Relaxed structures from a DFT study of interstitial O in amorphous In-Ga-Zn oxide (In:Ga:Zn = 1:4:1)

They can include metastable forms and reference structures, such as a clean host or a free molecule. Learned potentials proposed many of the starting structures, and made any amorphous part.

A periodic cell (Ga48In12O103Zn12), relaxed in r2SCAN:
175
Lattice="12.8583 0 0 0 12.8583 0 0 0 12.8583" pbc="T T T"
Ga 11.864 8.177 0.115
Ga 6.168 10.163 0.127
O 2.692 10.861 0.203
Ga 9.674 2.393 0.256
In 1.746 12.797 0.301
Ga 6.462 6.699 0.352
Ga 3.415 5.161 0.571
O 10.969 6.494 0.629
O 7.449 11.475 0.636
O 6.022 1.197 0.709
O 8.122 5.849 0.711
O 11.182 1.582 0.914
O 6.734 8.501 0.868
Zn 11.611 12.433 0.894
O 4.13 3.445 0.984
O 1.481 2.078 1.243
Ga 5.086 12.443 1.292
Zn 7.02 4.293 1.502
Ga 9.013 11.383 1.642
O 3.449 0.398 1.749
O 8.589 2.85 1.707
O 5.182 10.582 1.71
O 2.02 8.813 1.788
O 0.486 12.172 1.841
Ga 3.138 2.277 1.997
In 12.539 2.739 1.993
O 5.876 5.948 1.969
O 11.743 8.778 1.984
O 2.973 5.748 2.319
Zn 3.551 9.796 2.255
Zn 7.075 1.53 2.377
Ga 11.274 6 2.36
O 11.043 4.187 2.553
O 8.818 9.728 2.598
O 10.592 11.937 2.568
Ga 0.557 8.207 2.664
O 0.168 6.385 2.824
In 6.8 8.824 2.917
O 8.239 12.801 3.003
O 6.428 3.188 3.072
Ga 4.557 6.463 3.107
O 5.648 0.033 3.209
Ga 9.405 3.541 3.189
Ga 10.329 8.877 3.2
O 10.097 7.027 3.403
O 4.636 8.31 3.444
Ga 0.328 12.845 3.484
O 11.929 1.343 3.604
O 0.917 3.694 3.617
Ga 1.585 5.408 3.552
Ga 10.03 0.449 3.691
O 3.669 2.463 3.79
In 3.735 0.062 4.027
O 3.374 10.739 4.105
Ga 6.98 11.98 4.113
Ga 5.165 3.556 4.266
O 8.558 4.638 4.334
O 1.791 0.584 4.412
O 9.598 2.139 4.399
O 0.607 8.803 4.351
O 6.356 10.265 4.431
O 4.658 5.302 4.539
Ga 8.713 6.405 4.476
O 7.224 7.482 4.475
Zn 1.548 10.418 4.683
Zn 1.82 2.525 4.844
O 12.82 11.633 4.862
Ga 4.663 9.583 5.005
Zn 11.706 2.536 5.142
O 2.124 6.272 5.091
O 10.585 9.318 5.063
O 9.979 12.349 5.315
Ga 11.195 10.989 5.464
O 10.999 4.099 5.918
O 7.266 12.471 5.892
O 4.504 0.471 5.968
Zn 9.193 3.279 6.045
O 5.413 3.136 6.127
In 1.078 7.809 6.139
O 9.093 7.027 6.206
In 3.848 6.118 6.348
O 4.635 8.177 6.302
O 12.038 7.001 6.381
O 12.62 1.628 6.528
Ga 10.551 8.048 6.539
O 1.67 9.848 6.537
O 2.345 2.619 6.652
In 7.135 7.565 6.709
O 4.567 10.7 6.688
Ga 4.023 2.025 6.804
Ga 5.669 12.187 6.807
Ga 8.918 12.704 6.822
In 0.391 12.622 6.922
Ga 11.727 5.262 7.09
O 5.844 5.961 7.069
O 8.145 4.327 7.222
O 11.732 11.245 7.218
Ga 6.348 4.194 7.327
O 9.267 1.542 7.414
Ga 2.854 10.78 7.527
O 0.565 4.81 7.591
O 2.251 7.171 7.761
O 2.227 12.448 7.78
O 6.609 9.197 8.001
O 9.129 11.279 7.978
In 0.621 2.742 8.098
O 3.621 4.84 8.07
Ga 4.806 8.81 8.091
O 10.419 8.705 8.257
O 10.562 5.844 8.388
O 6.336 12.394 8.487
O 4.43 1.91 8.591
Ga 10.812 10.484 8.623
Ga 1.941 5.401 8.656
Ga 8.903 5.164 8.769
O 7.701 6.642 8.797
O 11.537 3.197 8.945
O 3.332 9.639 8.889
Ga 9.993 2.22 8.969
O 0.497 0.86 9.225
O 5.947 4.091 9.211
In 7.526 10.712 9.214
Zn 5.806 6.035 9.285
Ga 4.03 3.553 9.411
O 4.566 7.471 9.426
O 12.669 9.823 9.37
Ga 2.208 8.152 9.505
O 0.271 8.437 9.468
Ga 5.316 0.62 9.61
O 2.009 3.545 9.585
O 8.85 3.524 9.692
Ga 2.131 0.06 9.776
In 11.191 7.283 9.823
O 3.93 12.341 9.804
O 2.026 6.399 10.211
O 10.836 11.214 10.344
O 10.576 1.082 10.353
Ga 7.971 7.498 10.451
O 8.271 9.271 10.54
O 1.643 11.315 10.532
Zn 7.259 3.303 10.695
O 7.96 12.06 10.748
Ga 12.4 1.188 10.822
Zn 11.542 3.98 10.78
O 12.236 5.759 10.816
O 9.327 6.274 10.781
O 6.197 1.501 10.939
Ga 12.733 10.904 11.013
O 3.945 3.269 11.24
In 3.691 10.799 11.193
O 6.451 6.897 11.305
Ga 4.592 7.775 11.303
O 2.806 8.691 11.314
Ga 9.663 12.6 11.288
O 2.271 1.101 11.443
O 5.354 9.48 11.447
O 0.064 2.78 11.527
Ga 1.96 2.996 11.451
O 10.788 8.405 11.533
Zn 9.72 9.942 11.619
Ga 0.948 6.045 11.678
O 12.616 12.608 11.973
Ga 7.007 0.127 12.162
O 10.168 3.915 12.223
O 5.311 11.95 12.284
O 8.71 1.03 12.363
O 6.629 3.813 12.428
Ga 5.243 2.636 12.458
O 1.868 4.656 12.508
Ga 9.596 5.645 12.525
O 12.854 9.847 12.509
O 4.379 6.552 12.695
O 0.726 7.426 12.845
Ga 1.712 9.186 12.828
O 10.043 11.426 12.838

A periodic cell (Ga48In12O103Zn12), relaxed in HSE06:
175
Lattice="12.8583 0 0 0 12.8583 0 0 0 12.8583" pbc="T T T"
Ga 11.865 8.17 0.113
Ga 6.15 10.171 0.149
O 2.659 10.893 0.17
Ga 9.675 2.397 0.257
In 1.73 12.817 0.312
Ga 6.463 6.718 0.357
Ga 3.416 5.164 0.568
O 10.96 6.495 0.639
O 7.447 11.47 0.642
O 6.018 1.195 0.703
O 8.115 5.857 0.7
O 11.188 1.606 0.92
O 6.721 8.514 0.901
Zn 11.599 12.456 0.891
O 4.118 3.443 0.97
O 1.473 2.09 1.255
Ga 5.069 12.454 1.278
Zn 7.018 4.295 1.487
Ga 9.012 11.375 1.638
O 3.444 0.411 1.74
O 8.597 2.857 1.708
O 5.147 10.605 1.7
O 2.022 8.825 1.768
O 0.469 12.199 1.841
Ga 3.132 2.282 1.998
In 12.54 2.732 2.025
O 5.87 5.95 1.957
O 11.752 8.768 1.987
O 2.979 5.75 2.318
Zn 3.563 9.765 2.293
Zn 7.066 1.536 2.373
Ga 11.285 6.002 2.362
O 11.054 4.191 2.556
O 8.833 9.721 2.602
O 10.572 11.953 2.56
Ga 0.571 8.204 2.65
O 0.18 6.386 2.818
In 6.822 8.815 2.939
O 8.227 12.803 3.016
O 6.436 3.198 3.077
Ga 4.562 6.461 3.103
O 5.636 0.034 3.207
Ga 9.419 3.541 3.185
Ga 10.343 8.874 3.202
O 10.11 7.028 3.41
O 4.652 8.305 3.45
Ga 0.324 12.847 3.493
O 11.926 1.339 3.615
O 0.93 3.697 3.618
Ga 1.591 5.407 3.551
Ga 10.012 0.445 3.695
O 3.679 2.477 3.78
In 3.738 0.053 4.022
O 3.374 10.734 4.12
Ga 6.966 11.987 4.113
Ga 5.168 3.562 4.261
O 8.587 4.646 4.333
O 0.649 8.783 4.339
O 1.809 0.594 4.36
O 9.604 2.142 4.396
O 6.351 10.268 4.414
O 4.665 5.309 4.537
Ga 8.729 6.41 4.484
O 7.244 7.487 4.491
Zn 1.543 10.417 4.708
Zn 1.836 2.518 4.842
O 12.831 11.646 4.88
Ga 4.668 9.583 5.012
O 2.132 6.255 5.096
O 10.617 9.324 5.062
Zn 11.677 2.502 5.178
O 9.98 12.346 5.319
Ga 11.207 11 5.47
O 11.003 4.089 5.942
O 7.259 12.458 5.896
O 4.51 0.474 5.959
Zn 9.18 3.31 6.032
O 5.415 3.149 6.124
In 1.088 7.792 6.128
O 9.104 7.044 6.207
In 3.856 6.121 6.342
O 4.611 8.18 6.302
O 12.048 7 6.386
O 12.654 1.621 6.534
Ga 10.569 8.053 6.538
O 1.662 9.821 6.548
O 2.357 2.616 6.653
In 7.157 7.557 6.729
O 4.563 10.701 6.681
Ga 4.035 2.027 6.795
Ga 5.66 12.183 6.807
Ga 8.912 12.699 6.822
In 0.367 12.626 6.999
Ga 11.731 5.264 7.097
O 5.847 5.979 7.069
O 8.132 4.332 7.228
O 11.722 11.248 7.228
Ga 6.336 4.209 7.329
O 9.271 1.53 7.419
Ga 2.85 10.757 7.52
O 0.562 4.81 7.608
O 2.248 7.17 7.758
O 2.219 12.419 7.783
O 6.603 9.185 7.994
O 9.122 11.274 7.976
In 0.63 2.752 8.097
O 3.627 4.843 8.06
Ga 4.803 8.786 8.091
O 10.428 8.7 8.253
O 10.567 5.842 8.396
O 6.314 12.367 8.492
O 4.453 1.908 8.577
Ga 1.954 5.41 8.646
Ga 10.805 10.475 8.627
Ga 8.907 5.159 8.767
O 7.706 6.632 8.807
O 11.545 3.18 8.949
O 3.336 9.624 8.88
Ga 9.997 2.216 8.967
O 0.501 0.857 9.209
O 5.939 4.097 9.207
In 7.528 10.71 9.207
Zn 5.816 6.038 9.306
Ga 4.03 3.543 9.398
O 4.573 7.468 9.438
O 12.646 9.803 9.389
Ga 2.189 8.16 9.5
O 0.255 8.452 9.459
Ga 5.313 0.614 9.61
O 2.023 3.543 9.572
O 8.85 3.52 9.68
Ga 2.122 0.048 9.783
In 11.19 7.279 9.832
O 3.92 12.352 9.829
O 2.013 6.408 10.197
O 10.579 1.074 10.346
O 10.832 11.212 10.339
Ga 7.975 7.497 10.456
O 8.27 9.269 10.52
O 1.629 11.297 10.501
Zn 7.253 3.282 10.681
O 7.963 12.051 10.747
Ga 12.402 1.187 10.809
Zn 11.546 3.984 10.783
O 12.234 5.767 10.825
O 9.329 6.281 10.788
O 6.204 1.487 10.932
Ga 12.729 10.904 11.015
O 3.946 3.23 11.223
In 3.683 10.807 11.2
O 6.455 6.92 11.316
Ga 4.576 7.783 11.308
O 2.792 8.697 11.308
Ga 9.66 12.601 11.285
O 2.239 1.094 11.442
Ga 1.962 2.994 11.435
O 0.072 2.778 11.499
O 10.786 8.399 11.535
O 5.325 9.483 11.481
Zn 9.723 9.941 11.604
Ga 0.953 6.051 11.672
O 12.613 12.61 11.96
Ga 7.011 0.12 12.161
O 10.156 3.917 12.22
O 5.318 11.953 12.282
O 8.713 1.032 12.359
O 6.626 3.802 12.418
Ga 5.242 2.633 12.454
O 1.885 4.662 12.483
Ga 9.595 5.647 12.527
O 12.845 9.84 12.503
O 4.378 6.55 12.685
O 0.724 7.428 12.839
Ga 1.705 9.206 12.819
O 10.034 11.43 12.833

A periodic cell (Ga48In12O103Zn12, charge -1, net moment 1 μB), relaxed in r2SCAN:
175
Lattice="12.8583 0 0 0 12.8583 0 0 0 12.8583" pbc="T T T"
O 10.01 11.405 0.005
Ga 11.864 8.174 0.077
Ga 6.186 10.152 0.153
Ga 9.678 2.391 0.259
Ga 6.474 6.693 0.349
O 2.741 10.797 0.315
In 1.763 12.755 0.261
Ga 3.421 5.156 0.572
O 10.986 6.476 0.6
O 7.436 11.484 0.642
O 6.019 1.209 0.719
O 8.142 5.851 0.696
O 11.173 1.581 0.942
O 6.758 8.488 0.873
Zn 11.58 12.424 0.862
O 4.126 3.439 0.994
O 1.476 2.085 1.216
Ga 5.097 12.437 1.325
Zn 7.044 4.301 1.506
Ga 9 11.38 1.643
O 3.448 0.386 1.731
O 8.605 2.869 1.712
O 2.012 8.769 1.772
O 5.218 10.563 1.751
O 0.458 12.2 1.762
Ga 3.118 2.259 1.997
In 12.552 2.721 2.035
O 5.899 5.948 1.974
O 11.752 8.772 1.953
Zn 3.494 9.87 2.195
O 2.99 5.759 2.316
Ga 11.285 5.987 2.33
Zn 7.071 1.553 2.376
O 11.055 4.183 2.535
O 8.806 9.721 2.584
O 10.576 11.94 2.564
Ga 0.558 8.195 2.667
O 0.171 6.372 2.809
In 6.779 8.834 2.923
O 8.209 12.82 2.959
O 6.464 3.21 3.098
Ga 4.57 6.467 3.105
O 5.631 0.04 3.22
Ga 9.436 3.548 3.199
Ga 10.321 8.858 3.153
O 10.092 7.012 3.358
O 4.645 8.307 3.443
Ga 0.302 12.82 3.436
Ga 1.599 5.412 3.545
Ga 9.997 0.481 3.637
O 11.911 1.332 3.639
O 0.968 3.693 3.572
O 3.693 2.463 3.78
In 3.715 0.05 4.029
O 3.352 10.732 4.093
Ga 6.98 11.99 4.107
O 1.783 0.627 4.258
Ga 5.169 3.554 4.267
O 9.579 2.142 4.403
O 8.623 4.655 4.368
O 0.676 8.749 4.359
O 6.356 10.274 4.443
O 4.674 5.304 4.536
Ga 8.733 6.431 4.481
O 7.234 7.489 4.486
O 12.778 11.517 4.648
Zn 1.517 10.432 4.707
Zn 1.822 2.506 4.809
O 10.588 9.307 4.993
Ga 4.647 9.582 4.984
O 2.123 6.239 5.104
O 9.85 12.329 5.207
Zn 11.673 2.277 5.349
Ga 11.152 11.037 5.265
O 7.23 12.515 5.872
O 4.456 0.483 5.976
Zn 9.201 3.32 6.036
O 11.072 3.975 5.976
O 5.419 3.141 6.137
O 9.128 7.066 6.204
In 1.095 7.803 6.159
In 3.854 6.112 6.345
O 4.603 8.184 6.293
O 12.043 6.988 6.358
Ga 10.593 8.1 6.51
O 2.332 2.655 6.617
O 1.62 9.881 6.57
O 12.638 1.369 6.688
In 7.161 7.57 6.724
O 4.549 10.714 6.665
Ga 4.006 2.048 6.807
Ga 5.646 12.204 6.79
Ga 8.906 12.686 6.788
O 11.46 11.299 7.034
Ga 11.74 5.249 7.076
O 5.853 5.97 7.065
O 8.169 4.352 7.241
Ga 6.369 4.205 7.327
O 9.294 1.528 7.378
Ga 2.856 10.786 7.528
In 0.222 12.388 7.546
O 0.566 4.788 7.609
O 2.279 7.149 7.756
O 2.244 12.44 7.898
O 6.59 9.203 7.991
O 9.048 11.293 7.982
In 0.641 2.701 8.071
O 3.631 4.821 8.065
Ga 4.791 8.792 8.085
O 10.502 8.75 8.24
O 10.6 5.842 8.392
O 6.34 12.419 8.456
O 4.407 1.907 8.599
Ga 10.78 10.56 8.607
Ga 1.951 5.388 8.656
Ga 8.938 5.183 8.814
O 7.715 6.658 8.783
Ga 9.99 2.202 8.948
O 3.33 9.632 8.888
O 11.563 3.139 8.972
O 12.691 10.657 9.11
O 5.963 4.087 9.208
In 7.49 10.712 9.234
O 0.541 0.85 9.33
Zn 5.829 6.031 9.293
Ga 4.039 3.559 9.42
O 4.593 7.464 9.427
Ga 2.184 8.158 9.508
O 0.332 8.422 9.491
Ga 5.352 0.634 9.6
O 2.008 3.521 9.585
O 8.858 3.506 9.682
In 11.296 7.346 9.764
Ga 2.228 0.079 9.866
O 4.008 12.329 9.865
O 2.088 6.375 10.217
O 10.545 1.035 10.318
O 10.611 11.147 10.386
Ga 7.983 7.488 10.451
O 8.217 9.262 10.567
Zn 7.277 3.305 10.708
O 9.317 6.226 10.741
Ga 12.341 1.225 10.845
Zn 11.551 3.999 10.762
O 12.258 5.77 10.782
O 1.751 11.406 10.783
O 7.867 12.084 10.757
Ga 12.757 10.965 10.946
O 6.184 1.529 10.952
O 3.955 3.335 11.25
O 6.461 6.872 11.301
Ga 4.595 7.761 11.302
O 2.827 8.684 11.321
In 3.741 10.782 11.259
Ga 9.605 12.56 11.275
O 2.343 1.148 11.489
O 0.058 2.795 11.547
Ga 1.957 3.013 11.468
O 10.742 8.345 11.522
O 5.378 9.46 11.474
Zn 9.691 9.897 11.649
Ga 0.967 6.048 11.656
O 12.557 12.614 11.934
Ga 6.981 0.144 12.185
O 10.17 3.903 12.203
O 5.295 11.946 12.333
O 8.708 1.027 12.364
O 6.64 3.815 12.44
O 12.852 9.839 12.408
Ga 5.237 2.653 12.462
O 1.864 4.666 12.518
Ga 9.607 5.639 12.496
O 4.394 6.543 12.7
O 0.722 7.425 12.817
Ga 1.702 9.173 12.812

A periodic cell (Ga48In12O103Zn12, charge -1, net moment 1 μB), relaxed in HSE06:
175
Lattice="12.8583 0 0 0 12.8583 0 0 0 12.8583" pbc="T T T"
Ga 11.874 8.178 0.07
Ga 6.179 10.166 0.184
Ga 9.671 2.399 0.261
O 2.733 10.81 0.317
In 1.768 12.773 0.27
Ga 6.468 6.709 0.361
Ga 3.421 5.162 0.574
O 10.977 6.483 0.6
O 6.016 1.216 0.723
O 8.13 5.864 0.686
O 7.433 11.49 0.651
Zn 11.562 12.459 0.849
O 11.171 1.615 0.95
O 6.746 8.499 0.903
O 4.116 3.441 0.984
O 1.469 2.109 1.244
Ga 5.088 12.454 1.332
Zn 7.036 4.304 1.501
Ga 9.001 11.376 1.634
O 3.443 0.399 1.735
O 8.605 2.883 1.716
O 2.015 8.768 1.749
O 0.446 12.248 1.737
O 5.204 10.588 1.76
O 11.764 8.761 1.947
Ga 3.116 2.268 1.998
O 5.893 5.949 1.971
In 12.55 2.716 2.068
Zn 3.486 9.879 2.195
O 2.993 5.752 2.321
Ga 11.295 5.99 2.321
Zn 7.068 1.563 2.381
O 11.063 4.189 2.531
O 10.553 11.972 2.542
Ga 0.572 8.182 2.648
O 8.821 9.717 2.581
O 0.183 6.363 2.788
In 6.797 8.828 2.943
O 8.191 12.822 2.976
O 6.461 3.217 3.109
Ga 4.572 6.466 3.104
Ga 10.335 8.854 3.149
O 5.61 0.046 3.231
Ga 9.451 3.552 3.195
O 10.107 7.011 3.357
O 4.662 8.301 3.443
Ga 0.297 12.818 3.426
Ga 1.599 5.404 3.545
Ga 9.981 0.479 3.64
O 0.962 3.696 3.592
O 11.914 1.328 3.659
O 3.689 2.472 3.777
In 3.704 0.04 4.034
O 3.346 10.727 4.1
Ga 6.96 11.995 4.104
O 1.78 0.611 4.255
Ga 5.16 3.558 4.267
O 0.719 8.697 4.345
O 9.579 2.144 4.392
O 8.654 4.668 4.362
O 6.35 10.276 4.432
O 4.68 5.311 4.539
Ga 8.758 6.439 4.491
O 7.259 7.492 4.493
O 12.756 11.447 4.534
Zn 1.5 10.404 4.715
Zn 1.832 2.494 4.806
O 10.601 9.299 4.986
Ga 4.645 9.579 4.971
O 2.128 6.211 5.109
O 9.872 12.337 5.213
Ga 11.163 11.033 5.257
Zn 11.649 2.229 5.395
O 7.224 12.504 5.871
O 4.452 0.471 5.976
Zn 9.192 3.333 6.019
O 11.072 3.952 6.002
O 5.4 3.142 6.135
In 1.103 7.769 6.148
O 9.134 7.09 6.213
In 3.86 6.121 6.339
O 4.617 8.189 6.283
O 12.048 6.98 6.372
Ga 10.611 8.11 6.518
O 2.326 2.632 6.623
O 1.64 9.828 6.561
O 12.62 1.338 6.742
In 7.165 7.569 6.718
O 4.546 10.705 6.673
Ga 4.001 2.035 6.807
Ga 5.643 12.194 6.79
Ga 8.904 12.687 6.776
O 11.509 11.239 7.007
Ga 11.737 5.241 7.082
O 5.85 5.983 7.065
O 8.135 4.343 7.219
Ga 6.339 4.207 7.325
O 9.296 1.519 7.383
Ga 2.833 10.781 7.516
O 0.559 4.776 7.619
O 2.305 7.124 7.733
In 0.182 12.39 7.67
O 9.064 11.285 7.948
O 2.223 12.418 7.92
O 6.614 9.197 7.982
In 0.639 2.697 8.074
O 3.645 4.815 8.057
Ga 4.811 8.837 8.054
O 10.559 8.745 8.255
O 10.576 5.822 8.387
O 6.334 12.395 8.454
O 4.433 1.903 8.59
Ga 1.961 5.365 8.638
Ga 10.809 10.571 8.61
Ga 8.909 5.164 8.774
O 7.7 6.638 8.789
Ga 9.993 2.2 8.948
O 3.341 9.638 8.866
O 11.566 3.128 8.989
O 12.662 10.789 9.14
O 5.953 4.103 9.202
In 7.537 10.721 9.223
Zn 5.789 6.05 9.263
O 0.582 0.898 9.364
Ga 4.043 3.544 9.414
O 4.568 7.505 9.431
Ga 2.311 8.114 9.488
O 0.391 8.258 9.502
Ga 5.371 0.627 9.598
O 2.022 3.519 9.574
O 8.845 3.506 9.659
In 11.216 7.303 9.789
Ga 2.245 0.088 9.884
O 4.018 12.345 9.892
O 2.078 6.359 10.195
O 10.546 1.038 10.32
Ga 7.957 7.481 10.448
O 10.514 11.14 10.366
O 8.192 9.25 10.554
Zn 7.265 3.302 10.697
Ga 12.34 1.244 10.847
Zn 11.549 4.002 10.775
O 12.252 5.777 10.782
O 9.315 6.255 10.753
O 1.776 11.419 10.8
O 7.842 12.094 10.755
O 6.185 1.53 10.95
Ga 12.786 11.002 10.953
O 3.958 3.318 11.239
O 6.443 6.889 11.309
Ga 4.61 7.779 11.323
O 2.84 8.685 11.314
In 3.753 10.805 11.286
Ga 9.588 12.559 11.265
O 2.343 1.155 11.515
O 0.066 2.807 11.547
Ga 1.961 3.019 11.46
O 10.758 8.358 11.52
O 5.366 9.476 11.517
Ga 0.965 6.053 11.644
Zn 9.677 9.892 11.634
O 12.55 12.629 11.925
Ga 6.978 0.149 12.192
O 10.143 3.911 12.196
O 5.295 11.961 12.35
O 8.708 1.032 12.362
O 6.636 3.812 12.435
O 0.007 9.837 12.38
Ga 5.236 2.657 12.46
O 1.881 4.68 12.495
Ga 9.598 5.647 12.502
O 4.392 6.549 12.706
O 0.723 7.428 12.801
Ga 1.708 9.181 12.796
O 9.999 11.409 12.857

A periodic cell (Ga48In12O103Zn12, charge -1, net moment 1 μB), relaxed in HSE06:
175
Lattice="12.8583 0 0 0 12.8583 0 0 0 12.8583" pbc="T T T"
O 2.648 10.943 0.048
Ga 11.91 8.226 0.15
Ga 9.675 2.512 0.229
Ga 6.207 10.225 0.178
In 1.755 12.802 0.366
Ga 6.688 6.908 0.474
O 7.564 11.526 0.534
Ga 3.407 5.188 0.576
O 11.066 6.514 0.63
O 6.008 1.25 0.656
O 8.235 5.902 0.725
O 11.162 1.642 0.848
Zn 11.542 12.483 0.856
O 4.096 3.453 0.959
O 6.77 8.65 1.073
O 1.492 2.072 1.214
Ga 5.109 12.499 1.303
Zn 7.017 4.371 1.379
O 9.634 9.439 1.519
O 8.62 3.037 1.65
O 3.451 0.416 1.717
O 2.227 8.769 1.686
Ga 8.989 11.151 1.693
O 5.186 10.638 1.756
O 0.396 12.181 1.782
O 5.917 6.034 1.913
Ga 3.134 2.287 2.018
In 12.551 2.734 1.961
O 12.115 8.677 2.006
Zn 7.043 1.684 2.329
O 3.026 5.749 2.362
Ga 11.396 6.021 2.351
Zn 3.617 9.784 2.363
O 11.117 4.218 2.526
O 10.469 12.016 2.492
Ga 0.861 8.035 2.613
O 0.307 6.272 2.824
O 6.424 3.336 2.999
Ga 10.536 8.877 2.953
O 5.67 0.035 3.145
O 8.228 0.432 3.091
Ga 9.437 3.665 3.144
Ga 4.629 6.497 3.088
In 6.659 9.112 3.126
O 8.016 10.635 3.265
Ga 0.34 0 3.429
O 10.22 7.069 3.377
O 11.941 1.344 3.528
O 4.648 8.341 3.531
Ga 9.992 0.586 3.606
O 0.975 3.599 3.606
Ga 1.67 5.29 3.615
O 3.715 2.481 3.78
Ga 7.128 12.06 4.026
In 3.796 12.826 4.012
O 3.262 10.713 4.145
Ga 5.188 3.577 4.236
O 1.856 0.562 4.257
O 8.617 4.786 4.295
O 1.055 8.609 4.301
O 9.749 2.33 4.392
Ga 8.753 6.566 4.392
O 4.741 5.336 4.514
O 7.269 7.648 4.511
Zn 1.457 10.392 4.779
O 12.825 11.652 4.791
Zn 1.83 2.424 4.885
O 10.703 9.367 4.859
O 5.965 10.58 4.923
Zn 11.706 2.593 5.077
O 2.141 6.054 5.217
Ga 4.44 9.555 5.166
Ga 11.157 11.072 5.315
O 10.031 12.488 5.259
O 7.301 12.584 5.838
O 4.54 0.327 5.928
O 11.096 4.171 5.938
Zn 9.251 3.513 5.968
O 5.487 3.123 6.089
O 9.172 7.103 6.147
In 1.18 7.728 6.162
In 3.917 6.012 6.339
O 12.103 7.02 6.31
O 12.816 1.707 6.354
O 4.439 8.083 6.351
Ga 10.657 8.116 6.367
O 2.493 2.626 6.64
O 1.477 9.812 6.644
Ga 5.705 11.842 6.552
Ga 4.14 1.911 6.721
Ga 8.894 12.815 6.723
In 7.234 7.554 6.757
O 4.338 10.56 6.874
In 0.33 12.676 6.921
O 5.928 5.937 7.029
Ga 11.778 5.336 7.111
O 11.711 11.271 7.095
Ga 6.432 4.159 7.312
O 8.221 4.384 7.283
O 9.294 1.604 7.367
O 0.598 4.852 7.648
Ga 2.66 10.689 7.691
O 2.176 12.429 7.722
O 2.175 7.188 7.883
O 6.584 9.189 7.918
O 9.057 11.372 7.907
In 0.697 2.792 8.01
O 3.679 4.887 8.125
Ga 4.756 8.806 8.08
O 10.58 8.773 8.083
O 10.633 5.915 8.428
Ga 10.655 10.571 8.41
O 6.187 12.18 8.364
O 4.495 1.867 8.513
Ga 1.99 5.437 8.708
O 7.714 6.668 8.834
Ga 10.008 2.267 8.898
O 11.588 3.171 8.91
Ga 8.975 5.233 8.873
O 3.3 9.556 8.986
O 0.469 0.897 9.082
O 5.965 4.052 9.179
Zn 5.804 5.998 9.183
In 7.49 10.72 9.173
Ga 4.051 3.474 9.363
Ga 5.308 0.518 9.486
O 2.05 3.526 9.545
O 4.721 7.489 9.466
Ga 2.087 8.155 9.603
O 8.901 3.54 9.706
O 0.281 8.643 9.713
Ga 2.018 12.834 9.685
In 11.341 7.409 9.791
O 3.835 12.39 9.892
O 11.191 10.906 10.089
O 1.523 11.133 10.139
O 10.593 0.994 10.189
O 2.123 6.377 10.288
O 8.412 9.332 10.414
Ga 8.01 7.564 10.47
Ga 12.85 10.288 10.643
Ga 12.388 1.243 10.675
Zn 7.283 3.18 10.661
Zn 11.565 4.064 10.705
O 7.948 12.133 10.663
O 6.172 1.432 10.824
O 12.298 5.817 10.774
O 9.358 6.314 10.756
In 3.719 10.754 11.139
O 3.884 3.059 11.19
Ga 4.65 7.762 11.334
O 2.852 8.705 11.35
Ga 9.542 12.822 11.28
O 2.032 1.008 11.374
O 0.046 2.819 11.423
Ga 1.918 3.012 11.41
O 6.561 7.057 11.473
O 10.823 8.402 11.549
O 5.385 9.499 11.517
Zn 9.882 10.035 11.566
Ga 0.98 6.059 11.701
O 12.811 12.775 11.898
Ga 6.965 0.161 12.114
O 8.609 1.29 12.206
O 10.23 3.997 12.183
O 6.596 3.814 12.344
O 5.333 11.954 12.321
Ga 5.213 2.655 12.444
O 0.05 9.869 12.434
O 1.862 4.629 12.512
Ga 9.689 5.728 12.504
O 10.188 11.674 12.548
O 4.309 6.536 12.649
Ga 1.757 9.204 12.811
O 0.772 7.436 12.857
